Relaxed structures from a DFT study of the reaction N-H* + SiH2(NEt2)2 → N-SiH2(NEt2)* + HNEt2 (first ligand exchange) on β-Si3N4(0001) with 6.0 NH2 and 6.0 NH per nm²

They can include metastable forms and reference structures, such as a clean host or a free molecule. Learned potentials proposed many of the starting structures, and made any amorphous part.

A slab (C8H67N71Si46), relaxed in r2SCAN+rVV10 with the first 60 atoms held:
192
Lattice="13.1581 0 0 -6.5791 11.3953 0 0 0 30" pbc="T T F"
H 10.907 0.976 6
H 6.859 1.361 6
H 1.971 1.461 6
H 4.328 4.775 6
H 0.28 5.159 6
H 8.55 5.26 6
H -2.251 8.573 6
H 6.859 8.958 6
H 1.971 9.058 6
H 4.546 1.866 6.36
H -0.657 2.727 6.36
H 9.269 3.005 6.359
H -2.033 5.664 6.36
H 5.922 6.525 6.36
H 2.689 6.803 6.359
H 4.546 9.463 6.36
H -0.657 10.323 6.36
H -3.89 10.602 6.359
N 8.772 0 7.197
Si 10.487 0.212 7.197
Si 7.731 1.379 7.197
Si 1.52 2.207 7.197
N -0.203 2.392 7.197
N 4.609 2.426 7.197
N 8.752 2.779 7.197
N 2.193 3.798 7.197
Si 3.908 4.011 7.197
Si 1.152 5.177 7.197
Si 8.099 6.006 7.197
N -1.97 6.225 7.197
N 6.376 6.191 7.197
N 2.173 6.577 7.197
N -4.386 7.597 7.197
Si -2.672 7.809 7.197
Si 7.731 8.975 7.197
Si 1.52 9.804 7.197
N -0.203 9.989 7.197
N 4.609 10.023 7.197
N -4.406 10.375 7.197
N 4.386 0 8.649
N 10.985 1.02 8.649
N 1.97 1.372 8.649
N 6.783 1.406 8.649
Si 5.059 1.591 8.649
Si -1.152 2.42 8.649
Si 9.251 3.586 8.649
N -2.193 3.799 8.649
N 4.406 4.818 8.649
N 0.203 5.205 8.649
N 8.549 5.171 8.649
Si -1.52 5.389 8.649
Si 5.427 6.218 8.649
Si 2.672 7.384 8.649
N 4.386 7.597 8.649
N -2.173 8.617 8.649
N 1.97 8.969 8.649
N 6.782 9.003 8.649
Si 5.059 9.188 8.649
Si -1.152 10.017 8.649
Si -3.908 11.183 8.649
N 8.772 0 10.132
Si 10.493 0.2 10.101
Si 7.738 1.391 10.102
Si 1.506 2.207 10.102
N -0.218 2.391 10.094
N 4.617 2.412 10.095
N 8.76 2.792 10.094
N 2.193 3.798 10.132
Si 3.914 3.998 10.102
Si 1.159 5.188 10.102
Si 8.085 6.006 10.102
N -1.962 6.212 10.094
N 6.36 6.19 10.095
N 2.181 6.59 10.093
N -4.386 7.597 10.131
Si -2.665 7.798 10.102
Si 7.738 8.987 10.102
Si 1.506 9.805 10.102
N -0.219 9.988 10.095
N 4.617 10.01 10.095
N -4.398 10.389 10.095
N 10.991 1.003 11.555
N 1.952 1.374 11.557
N 6.796 1.422 11.557
Si 5.075 1.587 11.557
Si -1.164 2.409 11.554
Si 9.247 3.601 11.555
N -2.193 3.799 11.647
N 4.411 4.801 11.556
N 0.215 5.218 11.556
N 8.53 5.173 11.556
Si -1.504 5.386 11.556
Si 5.415 6.207 11.556
Si 2.668 7.4 11.554
N 4.386 7.597 11.648
N -2.168 8.599 11.556
N 1.953 8.973 11.555
N 6.794 9.017 11.556
Si 5.074 9.185 11.557
Si -1.161 10.004 11.559
Si -3.911 11.196 11.557
N 4.387 -0.001 11.652
N -0.157 2.426 12.935
N 4.554 2.453 12.937
N 8.759 2.723 12.936
N 6.42 6.218 12.938
N -2.017 6.25 12.938
N 2.18 6.515 12.932
N -0.154 10.016 12.94
N 4.561 10.05 12.939
N -4.403 10.319 12.939
Si 10.478 0.229 13.019
Si 7.726 1.363 13.019
Si 1.536 2.209 13.018
Si 3.895 4.028 13.019
Si 1.143 5.16 13.018
Si 8.114 6.005 13.02
Si -2.685 7.822 13.018
Si 7.722 8.958 13.019
Si 1.542 9.803 13.022
N 8.773 0 13.191
N 2.191 3.797 13.188
N 8.769 7.594 13.182
H 4.136 1.821 13.619
H 9.517 2.677 13.617
H -0.496 3.107 13.614
H -2.43 5.617 13.622
H 2.941 6.466 13.609
H 6.08 6.894 13.621
H 4.132 9.418 13.616
H -3.642 10.264 13.616
H -0.494 10.69 13.626
N 10.928 1.14 14.418
N 6.708 1.318 14.412
N 2.087 1.369 14.43
N 4.336 4.938 14.422
N 0.145 5.095 14.429
N 8.672 5.172 14.429
N -2.251 8.726 14.424
N 2.119 8.95 14.408
N 6.721 8.891 14.428
H 1.781 0.411 14.531
H 11.91 1.348 14.533
H 6.037 2.067 14.506
H 1.817 7.988 14.492
H 8.365 4.218 14.559
H 5.315 5.141 14.559
H -0.517 5.845 14.569
H -1.272 8.933 14.562
H 6.052 9.638 14.553
H 10.517 0.806 15.276
H 7.164 1.12 15.293
H 1.948 1.888 15.287
H 3.897 4.634 15.279
H 0.643 4.876 15.281
H 8.605 5.704 15.285
H -2.677 8.399 15.28
H 7.221 8.692 15.284
H 1.999 9.436 15.286
H -0.257 9.967 16.026
H 4.85 0.31 16.138
H 8.706 0.079 16.291
H 3.983 2.538 16.393
H 5.701 2.622 16.797
H 3.532 10.575 16.816
H 3.685 8.284 16.935
C 4.737 2.217 17.114
C 4.771 0.695 17.158
H 2.192 7.381 17.17
C 2.62 11.066 17.183
Si 0.062 10.075 17.469
H 3.809 0.331 17.551
H 10.255 1.511 17.637
C 2.996 7.905 17.693
N 1.746 10.065 17.783
N 5.897 0.162 17.922
C 9.563 0.816 18.121
H 4.487 2.655 18.083
H -0.428 8.866 18.198
H 3.536 7.181 18.308
H 8.667 1.368 18.407
C 2.422 9.027 18.553
H 10.041 0.443 19.029
H 3.221 9.487 19.147
C 5.992 0.593 19.314
H 1.711 8.606 19.269
H 6.149 1.678 19.356
H 6.896 0.143 19.736
H 3.879 0.716 19.83
H -1.965 10.536 20.144
C 4.788 0.218 20.172
H 4.955 0.512 21.21

A slab (C8H67N71Si46), relaxed in r2SCAN+rVV10 with the first 60 atoms held:
192
Lattice="13.1581 0 0 -6.5791 11.3953 0 0 0 30" pbc="T T F"
H 10.907 0.976 6
H 6.859 1.361 6
H 1.971 1.461 6
H 4.328 4.775 6
H 0.28 5.159 6
H 8.55 5.26 6
H -2.251 8.573 6
H 6.859 8.958 6
H 1.971 9.058 6
H 4.546 1.866 6.36
H -0.657 2.727 6.36
H 9.269 3.005 6.359
H -2.033 5.664 6.36
H 5.922 6.525 6.36
H 2.689 6.803 6.359
H 4.546 9.463 6.36
H -0.657 10.323 6.36
H -3.89 10.602 6.359
N 8.772 0 7.197
Si 10.487 0.212 7.197
Si 7.731 1.379 7.197
Si 1.52 2.207 7.197
N -0.203 2.392 7.197
N 4.609 2.426 7.197
N 8.752 2.779 7.197
N 2.193 3.798 7.197
Si 3.908 4.011 7.197
Si 1.152 5.177 7.197
Si 8.099 6.006 7.197
N -1.97 6.225 7.197
N 6.376 6.191 7.197
N 2.173 6.577 7.197
N -4.386 7.597 7.197
Si -2.672 7.809 7.197
Si 7.731 8.975 7.197
Si 1.52 9.804 7.197
N -0.203 9.989 7.197
N 4.609 10.023 7.197
N -4.406 10.375 7.197
N 4.386 0 8.649
N 10.985 1.02 8.649
N 1.97 1.372 8.649
N 6.783 1.406 8.649
Si 5.059 1.591 8.649
Si -1.152 2.42 8.649
Si 9.251 3.586 8.649
N -2.193 3.799 8.649
N 4.406 4.818 8.649
N 0.203 5.205 8.649
N 8.549 5.171 8.649
Si -1.52 5.389 8.649
Si 5.427 6.218 8.649
Si 2.672 7.384 8.649
N 4.386 7.597 8.649
N -2.173 8.617 8.649
N 1.97 8.969 8.649
N 6.782 9.003 8.649
Si 5.059 9.188 8.649
Si -1.152 10.017 8.649
Si -3.908 11.183 8.649
N 8.772 0 10.132
Si 10.493 0.2 10.102
Si 7.738 1.391 10.102
Si 1.506 2.207 10.102
N -0.219 2.392 10.094
N 4.617 2.413 10.095
N 8.76 2.792 10.093
N 2.193 3.798 10.132
Si 3.914 3.998 10.102
Si 1.159 5.189 10.102
Si 8.085 6.006 10.102
N -1.962 6.212 10.094
N 6.36 6.191 10.095
N 2.182 6.589 10.094
N -4.387 7.598 10.132
Si -2.666 7.797 10.102
Si 7.737 8.988 10.103
Si 1.506 9.805 10.101
N -0.219 9.988 10.094
N 4.618 10.01 10.096
N -4.398 10.389 10.095
N 10.99 1.002 11.555
N 1.951 1.375 11.557
N 6.796 1.421 11.555
Si 5.078 1.586 11.556
Si -1.165 2.408 11.555
Si 9.245 3.602 11.555
N -2.194 3.799 11.646
N 4.411 4.801 11.557
N 0.215 5.219 11.556
N 8.531 5.175 11.556
Si -1.505 5.385 11.555
Si 5.416 6.207 11.557
Si 2.67 7.4 11.554
N 4.387 7.599 11.65
N -2.168 8.599 11.557
N 1.953 8.972 11.553
N 6.795 9.019 11.559
Si 5.075 9.187 11.56
Si -1.163 10.004 11.556
Si -3.911 11.197 11.557
N 4.387 -0.001 11.65
N -0.157 2.426 12.936
N 4.554 2.451 12.934
N 8.752 2.725 12.934
N -2.02 6.248 12.938
N 6.42 6.218 12.939
N 2.181 6.517 12.933
N -0.157 10.018 12.937
N 4.563 10.053 12.944
N -4.401 10.319 12.941
Si 10.474 0.231 13.02
Si 7.725 1.363 13.022
Si 1.536 2.211 13.017
Si 3.896 4.026 13.02
Si 1.144 5.161 13.018
Si 8.114 6.005 13.021
Si -2.683 7.821 13.019
Si 7.724 8.959 13.023
Si 1.538 9.803 13.016
N 2.192 3.799 13.187
N 8.771 7.595 13.186
N 2.192 11.393 13.189
H 4.137 1.818 13.616
H 9.508 2.686 13.617
H -0.495 3.107 13.615
H -2.437 5.614 13.619
H 2.937 6.474 13.615
H 6.08 6.893 13.623
H 4.14 9.422 13.625
H -3.642 10.27 13.62
H -0.488 10.713 13.606
N 10.909 1.157 14.411
N 6.715 1.304 14.406
N 2.09 1.371 14.427
N 4.34 4.92 14.431
N 0.144 5.099 14.427
N 8.671 5.17 14.429
N -2.236 8.722 14.427
N 2.094 8.947 14.411
N 6.723 8.893 14.431
H 1.77 0.418 14.533
H 6.027 2.03 14.529
H 1.771 7.992 14.493
H 11.884 1.371 14.562
H 8.352 4.221 14.562
H 5.32 5.122 14.571
H -0.526 5.845 14.552
H -1.251 8.911 14.552
H 6.046 9.632 14.557
H 10.437 0.903 15.266
H 7.08 0.971 15.287
H 1.974 1.895 15.285
H 3.896 4.61 15.284
H 0.644 4.906 15.284
H 8.604 5.705 15.284
H -2.649 8.38 15.285
H 7.216 8.689 15.289
H 1.932 9.445 15.276
H -1.682 11.055 15.749
H 4.558 1.263 16.339
H -0.088 9.298 16.549
H 4.725 10.709 16.547
H 2.295 11.237 16.514
H 3.79 9.21 16.595
C 4.753 0.237 16.665
H -3.933 11.153 16.786
H 5.888 2.939 16.942
C 4.029 10.12 17.149
H 7.57 2.473 17.198
N 5.996 0.211 17.443
C -3.04 11.088 17.413
C 2.774 10.934 17.454
C 6.608 2.612 17.696
H -2.892 10.038 17.677
Si 0.139 10.083 17.795
H 9.649 0.474 17.955
H 4.547 9.842 18.069
H 3.346 0.244 18.336
N 1.78 10.234 18.258
C 6.164 1.322 18.378
H 6.71 3.417 18.428
H 5.235 1.502 18.938
H 3.344 8.023 18.896
H -0.462 9.337 18.942
H 6.92 1.036 19.117
H 1.679 7.693 19.372
C 2.567 8.28 19.615
C 2.235 9.767 19.567
H 3.109 10.36 19.859
H 1.463 9.977 20.315
H 2.905 7.988 20.613

A slab (C8H67N71Si46), relaxed in r2SCAN+rVV10 with the first 60 atoms held:
192
Lattice="13.1581 0 0 -6.5791 11.3953 0 0 0 30" pbc="T T F"
H 10.907 0.976 6
H 6.859 1.361 6
H 1.971 1.461 6
H 4.328 4.775 6
H 0.28 5.159 6
H 8.55 5.26 6
H -2.251 8.573 6
H 6.859 8.958 6
H 1.971 9.058 6
H 4.546 1.866 6.36
H -0.657 2.727 6.36
H 9.269 3.005 6.359
H -2.033 5.664 6.36
H 5.922 6.525 6.36
H 2.689 6.803 6.359
H 4.546 9.463 6.36
H -0.657 10.323 6.36
H -3.89 10.602 6.359
N 8.772 0 7.197
Si 10.487 0.212 7.197
Si 7.731 1.379 7.197
Si 1.52 2.207 7.197
N -0.203 2.392 7.197
N 4.609 2.426 7.197
N 8.752 2.779 7.197
N 2.193 3.798 7.197
Si 3.908 4.011 7.197
Si 1.152 5.177 7.197
Si 8.099 6.006 7.197
N -1.97 6.225 7.197
N 6.376 6.191 7.197
N 2.173 6.577 7.197
N -4.386 7.597 7.197
Si -2.672 7.809 7.197
Si 7.731 8.975 7.197
Si 1.52 9.804 7.197
N -0.203 9.989 7.197
N 4.609 10.023 7.197
N -4.406 10.375 7.197
N 4.386 0 8.649
N 10.985 1.02 8.649
N 1.97 1.372 8.649
N 6.783 1.406 8.649
Si 5.059 1.591 8.649
Si -1.152 2.42 8.649
Si 9.251 3.586 8.649
N -2.193 3.799 8.649
N 4.406 4.818 8.649
N 0.203 5.205 8.649
N 8.549 5.171 8.649
Si -1.52 5.389 8.649
Si 5.427 6.218 8.649
Si 2.672 7.384 8.649
N 4.386 7.597 8.649
N -2.173 8.617 8.649
N 1.97 8.969 8.649
N 6.782 9.003 8.649
Si 5.059 9.188 8.649
Si -1.152 10.017 8.649
Si -3.908 11.183 8.649
N 8.772 0 10.13
Si 10.493 0.2 10.102
Si 7.739 1.391 10.102
Si 1.505 2.208 10.102
N -0.219 2.393 10.095
N 4.618 2.414 10.093
N 8.76 2.793 10.095
N 2.193 3.799 10.131
Si 3.915 3.999 10.102
Si 1.159 5.189 10.102
Si 8.084 6.006 10.102
N -1.961 6.211 10.095
N 6.359 6.19 10.096
N 2.182 6.59 10.095
N -4.386 7.597 10.131
Si -2.665 7.796 10.102
Si 7.738 8.987 10.102
Si 1.506 9.805 10.1
N -0.219 9.988 10.092
N 4.618 10.01 10.095
N -4.399 10.389 10.093
N 4.386 0 11.639
N 10.989 1.003 11.557
N 1.95 1.376 11.556
N 6.796 1.421 11.555
Si 5.076 1.585 11.552
Si -1.164 2.408 11.556
Si 9.245 3.602 11.558
N -2.194 3.799 11.65
N 4.414 4.798 11.559
N 0.217 5.218 11.559
N 8.528 5.175 11.558
Si -1.503 5.385 11.557
Si 5.415 6.206 11.559
Si 2.667 7.401 11.557
N -2.168 8.598 11.556
N 1.95 8.973 11.553
N 6.797 9.018 11.558
Si 5.076 9.184 11.557
Si -1.166 10.005 11.551
Si -3.91 11.2 11.552
N 4.387 7.597 11.652
N -0.159 2.42 12.939
N 4.559 2.443 12.934
N 8.752 2.725 12.939
N 6.421 6.224 12.943
N -2.015 6.25 12.94
N 2.178 6.521 12.938
N -0.163 10.023 12.931
N 4.56 10.05 12.937
N -4.393 10.322 12.933
Si 10.474 0.227 13.02
Si 7.722 1.363 13.019
Si 1.535 2.206 13.02
Si 3.897 4.015 13.018
Si 1.147 5.161 13.021
Si 8.118 6.009 13.022
Si -2.679 7.823 13.022
Si 7.732 8.965 13.018
Si 1.53 9.809 13.012
N 8.77 0 13.18
N 2.192 3.795 13.185
N -4.384 7.598 13.189
H 4.145 1.809 13.616
H 9.509 2.678 13.622
H -0.5 3.094 13.623
H -2.43 5.617 13.622
H 2.927 6.492 13.629
H 6.078 6.905 13.619
H 4.149 9.417 13.623
H -3.638 10.281 13.617
H -0.501 10.7 13.614
N 10.912 1.128 14.43
N 6.721 1.29 14.428
N 2.094 1.373 14.428
N 4.35 4.896 14.431
N 0.151 5.097 14.434
N 8.682 5.172 14.425
N -2.232 8.723 14.43
N 6.733 8.932 14.427
N 2.072 8.977 14.418
H 6.081 9.698 14.528
H 1.782 0.422 14.563
H 11.895 1.326 14.557
H 6.053 2.034 14.567
H 8.373 4.219 14.555
H 5.332 5.094 14.559
H -0.513 5.847 14.567
H 1.765 8.028 14.571
H -1.25 8.931 14.552
H 10.503 0.765 15.281
H 7.214 1.065 15.281
H 2.03 1.908 15.283
H 3.922 4.572 15.287
H 0.651 4.889 15.287
H 8.623 5.704 15.281
H -2.65 8.393 15.289
H 7.229 8.766 15.293
H 2.054 9.509 15.275
H 4.235 7.424 15.517
H 6.375 6.551 15.958
H 4.51 9.802 16.242
Si 4.363 8.371 16.641
H 0.592 9.703 16.894
C 6.572 6.705 17.022
H 7.636 6.976 17.094
H 6.967 4.602 17.391
H 2.792 6.335 17.405
N 5.751 7.808 17.49
N 2.915 8.396 17.574
H 6.958 10.295 17.602
H 5.285 5.094 17.656
H 2.874 10.452 17.723
C 6.326 5.401 17.774
H -4.958 9.06 17.829
H 1.299 7.093 17.911
C 2.387 7.125 18.05
C 0.852 9.763 17.954
C 2.354 9.599 18.168
C 7.342 9.547 18.299
H 0.526 10.734 18.332
H 0.279 8.998 18.481
C 6.252 8.534 18.646
H 6.525 5.511 18.842
H 5.412 9.055 19.119
H 2.56 9.649 19.249
H -5.456 10.061 19.193
H 6.626 7.828 19.398
C 2.73 6.809 19.502
H 3.813 6.795 19.638
H 2.331 5.835 19.792
H 2.311 7.554 20.181

A slab (C8H67N71Si46), relaxed in r2SCAN+rVV10 with the first 60 atoms held:
192
Lattice="13.1581 0 0 -6.5791 11.3953 0 0 0 30" pbc="T T F"
H 10.907 0.976 6
H 6.859 1.361 6
H 1.971 1.461 6
H 4.328 4.775 6
H 0.28 5.159 6
H 8.55 5.26 6
H -2.251 8.573 6
H 6.859 8.958 6
H 1.971 9.058 6
H 4.546 1.866 6.36
H -0.657 2.727 6.36
H 9.268 3.005 6.359
H -2.033 5.664 6.36
H 5.922 6.525 6.36
H 2.69 6.803 6.359
H 4.546 9.463 6.36
H -0.657 10.323 6.36
H -3.89 10.602 6.359
N 8.772 0 7.197
Si 10.487 0.212 7.197
Si 7.731 1.378 7.197
Si 1.52 2.207 7.197
N -0.203 2.392 7.197
N 4.609 2.426 7.197
N 8.752 2.779 7.197
N 2.193 3.798 7.197
Si 3.908 4.011 7.197
Si 1.152 5.177 7.197
Si 8.099 6.006 7.197
N -1.97 6.225 7.197
N 6.376 6.19 7.197
N 2.173 6.577 7.197
N -4.386 7.597 7.197
Si -2.672 7.809 7.197
Si 7.731 8.975 7.197
Si 1.52 9.804 7.197
N -0.203 9.989 7.197
N 4.609 10.023 7.197
N -4.406 10.375 7.197
N 4.386 0 8.649
N 10.985 1.02 8.649
N 1.97 1.372 8.649
N 6.782 1.406 8.649
Si 5.059 1.591 8.649
Si -1.152 2.42 8.649
Si 9.251 3.586 8.649
N -2.193 3.798 8.649
N 4.406 4.818 8.649
N 0.203 5.205 8.649
N 8.549 5.171 8.649
Si -1.52 5.39 8.649
Si 5.427 6.218 8.649
Si 2.672 7.384 8.649
N 4.386 7.597 8.649
N -2.173 8.617 8.649
N 1.97 8.969 8.649
N 6.782 9.003 8.649
Si 5.059 9.188 8.649
Si -1.152 10.017 8.649
Si -3.908 11.183 8.649
N 8.772 0 10.131
Si 10.493 0.2 10.101
Si 7.738 1.39 10.102
Si 1.506 2.208 10.102
N -0.219 2.392 10.095
N 4.617 2.413 10.094
N 8.759 2.793 10.095
N 2.193 3.798 10.132
Si 3.914 3.998 10.102
Si 1.159 5.189 10.101
Si 8.085 6.007 10.103
N -1.963 6.211 10.095
N 6.359 6.191 10.096
N 2.182 6.591 10.095
N -4.387 7.597 10.132
Si -2.665 7.797 10.102
Si 7.737 8.987 10.102
Si 1.506 9.804 10.102
N -0.219 9.987 10.095
N 4.618 10.01 10.096
N -4.399 10.389 10.094
N 10.99 1.003 11.554
N 1.951 1.375 11.556
N 6.794 1.418 11.556
Si 5.075 1.583 11.554
Si -1.164 2.409 11.556
Si 9.244 3.602 11.557
N -2.194 3.799 11.649
N 4.413 4.8 11.557
N 0.216 5.217 11.555
N 8.529 5.176 11.558
Si -1.504 5.385 11.556
Si 5.415 6.209 11.557
Si 2.667 7.401 11.557
N -2.169 8.598 11.557
N 1.952 8.974 11.556
N 6.795 9.018 11.559
Si 5.075 9.187 11.559
Si -1.163 10.003 11.556
Si -3.912 11.198 11.555
N -2.193 11.392 11.645
N 4.386 7.599 11.652
N -0.157 2.42 12.937
N 4.557 2.444 12.934
N 8.749 2.727 12.939
N 6.421 6.225 12.94
N -2.018 6.25 12.937
N 2.177 6.518 12.936
N -0.158 10.016 12.937
N 4.563 10.054 12.942
N -4.401 10.321 12.938
Si 10.474 0.233 13.019
Si 7.721 1.363 13.02
Si 1.536 2.206 13.02
Si 3.896 4.017 13.014
Si 1.144 5.158 13.017
Si 8.116 6.009 13.022
Si -2.68 7.823 13.022
Si 7.727 8.961 13.019
Si 1.536 9.807 13.02
N 8.771 0.001 13.185
N 2.192 3.795 13.186
N -4.386 7.598 13.187
H 4.14 1.81 13.615
H 9.507 2.682 13.619
H -0.497 3.097 13.62
H -2.422 5.617 13.626
H 2.928 6.481 13.624
H 6.083 6.907 13.619
H 4.13 9.419 13.614
H -3.644 10.277 13.619
H -0.503 10.685 13.624
N 10.91 1.149 14.417
N 6.721 1.292 14.428
N 2.099 1.375 14.428
N 4.361 4.903 14.426
N 0.14 5.094 14.424
N 8.669 5.176 14.432
N -2.239 8.722 14.431
N 6.721 8.904 14.428
N 2.098 8.967 14.418
H 5.348 5.11 14.506
H 6.067 9.667 14.54
H 1.791 0.423 14.566
H 11.889 1.353 14.561
H 6.053 2.036 14.568
H 8.358 4.224 14.565
H -0.507 5.859 14.559
H 1.772 8.022 14.556
H -1.257 8.913 14.572
H 10.459 0.857 15.271
H 7.213 1.067 15.282
H 2.047 1.913 15.281
H 4.007 4.506 15.287
H 0.651 4.894 15.272
H 8.605 5.71 15.288
H -2.674 8.396 15.284
H 7.218 8.714 15.288
H 2.072 9.49 15.282
H 4.45 8.166 15.945
H 3.462 6.749 16.132
H 4.247 10.318 16.366
H 5.884 6.259 16.487
H 2.174 4.089 16.568
C 4.091 7.447 16.691
H 0.801 7.456 16.857
H 0.859 2.983 17.012
H 2.713 10.8 17.105
C 5.269 6.684 17.285
C 3.754 10.536 17.316
C 1.578 3.708 17.403
H 0.144 5.311 17.399
N 3.267 8.119 17.694
H 10.822 0.013 17.757
H 4.922 5.87 17.925
H 5.91 7.335 17.883
Si 1.706 7.518 18.04
H 2.25 3.18 18.082
C 0.848 4.854 18.099
C 3.82 9.339 18.258
H 4.865 9.168 18.548
N 1.737 5.892 18.593
H 0.235 4.446 18.914
H 1.175 8.497 19.035
H 3.279 9.571 19.179
H 3.033 4.597 19.624
C 2.521 5.555 19.776
H 3.314 6.303 19.873
H 0.921 4.751 21.019
C 1.707 5.508 21.066
H 1.234 6.474 21.254
H 2.348 5.266 21.916

A slab (H45N69Si45), relaxed in r2SCAN+rVV10 with the first 60 atoms held:
159
Lattice="13.1581 0 0 -6.5791 11.3953 0 0 0 30" pbc="T T F"
H 10.907 0.976 6
H 6.859 1.361 6
H 1.971 1.461 6
H 4.328 4.775 6
H 0.28 5.159 6
H 8.55 5.26 6
H -2.251 8.573 6
H 6.859 8.958 6
H 1.971 9.058 6
H 4.546 1.866 6.36
H -0.657 2.727 6.36
H 9.268 3.005 6.359
H -2.033 5.664 6.36
H 5.922 6.525 6.36
H 2.69 6.803 6.359
H 4.546 9.463 6.36
H -0.657 10.323 6.36
H -3.89 10.602 6.359
N 8.772 0 7.197
Si 10.487 0.212 7.197
Si 7.731 1.378 7.197
Si 1.52 2.207 7.197
N -0.203 2.392 7.197
N 4.609 2.426 7.197
N 8.752 2.779 7.197
N 2.193 3.798 7.197
Si 3.908 4.011 7.197
Si 1.152 5.177 7.197
Si 8.099 6.006 7.197
N -1.97 6.225 7.197
N 6.376 6.19 7.197
N 2.173 6.577 7.197
N -4.386 7.597 7.197
Si -2.672 7.809 7.197
Si 7.731 8.975 7.197
Si 1.52 9.804 7.197
N -0.203 9.989 7.197
N 4.609 10.023 7.197
N -4.406 10.375 7.197
N 4.386 0 8.649
N 10.985 1.02 8.649
N 1.97 1.372 8.649
N 6.782 1.406 8.649
Si 5.059 1.591 8.649
Si -1.152 2.42 8.649
Si 9.251 3.586 8.649
N -2.193 3.798 8.649
N 4.406 4.818 8.649
N 0.203 5.205 8.649
N 8.549 5.171 8.649
Si -1.52 5.39 8.649
Si 5.427 6.218 8.649
Si 2.672 7.384 8.649
N 4.386 7.597 8.649
N -2.173 8.617 8.649
N 1.97 8.969 8.649
N 6.782 9.003 8.649
Si 5.059 9.188 8.649
Si -1.152 10.017 8.649
Si -3.908 11.183 8.649
N 8.772 0 10.132
Si 10.493 0.2 10.102
Si 7.738 1.39 10.102
Si 1.506 2.208 10.102
N -0.219 2.392 10.095
N 4.617 2.413 10.095
N 8.759 2.792 10.095
N 2.193 3.798 10.131
Si 3.914 3.999 10.102
Si 1.159 5.189 10.102
Si 8.085 6.006 10.102
N -1.962 6.212 10.095
N 6.36 6.19 10.095
N 2.181 6.59 10.095
N -4.386 7.597 10.132
Si -2.665 7.798 10.102
Si 7.738 8.987 10.102
Si 1.506 9.805 10.102
N -0.219 9.989 10.095
N 4.617 10.01 10.095
N -4.399 10.389 10.095
N 4.386 0 11.649
N 10.99 1.003 11.556
N 1.952 1.376 11.556
N 6.795 1.42 11.557
Si 5.075 1.587 11.557
Si -1.163 2.408 11.556
Si 9.246 3.602 11.556
N -2.193 3.799 11.649
N 4.411 4.801 11.556
N 0.216 5.218 11.556
N 8.531 5.175 11.556
Si -1.504 5.386 11.556
Si 5.416 6.207 11.556
Si 2.667 7.4 11.557
N 4.386 7.597 11.649
N -2.168 8.6 11.556
N 1.952 8.973 11.556
N 6.795 9.017 11.556
Si 5.075 9.184 11.556
Si -1.163 10.005 11.557
Si -3.912 11.198 11.556
N -0.158 2.42 12.938
N 4.561 2.452 12.938
N 8.753 2.725 12.938
N 6.422 6.219 12.938
N -2.017 6.251 12.938
N 2.175 6.522 12.939
N -0.157 10.016 12.938
N 4.562 10.05 12.938
N -4.405 10.322 12.938
Si 10.476 0.227 13.019
Si 7.723 1.363 13.019
Si 1.537 2.209 13.019
Si 3.897 4.025 13.019
Si 1.144 5.161 13.019
Si 8.116 6.008 13.019
Si -2.682 7.824 13.019
Si 7.723 8.96 13.019
Si 1.538 9.806 13.019
N 8.772 0 13.184
N 2.193 3.798 13.184
N -4.386 7.597 13.184
H 4.143 1.819 13.62
H 9.51 2.68 13.62
H -0.497 3.098 13.62
H -2.433 5.618 13.621
H 2.934 6.473 13.618
H 6.083 6.898 13.619
H 4.142 9.416 13.619
H -3.648 10.277 13.62
H -0.498 10.691 13.622
N 10.916 1.129 14.427
N 6.722 1.294 14.427
N 2.098 1.377 14.427
N 4.337 4.929 14.426
N 0.143 5.091 14.427
N 8.677 5.175 14.427
N -2.242 8.725 14.428
N 6.722 8.889 14.427
N 2.102 8.973 14.425
H 1.786 0.425 14.559
H 11.896 1.334 14.561
H 6.054 2.04 14.559
H 8.365 4.223 14.559
H 5.317 5.135 14.556
H -0.524 5.838 14.561
H 1.796 8.02 14.558
H -1.262 8.927 14.564
H 6.053 9.635 14.559
H 10.483 0.808 15.281
H 7.217 1.084 15.282
H 2.033 1.911 15.282
H 3.91 4.602 15.282
H 0.639 4.88 15.281
H 8.61 5.709 15.282
H -2.677 8.403 15.281
H 7.217 8.679 15.282
H 2.051 9.506 15.282
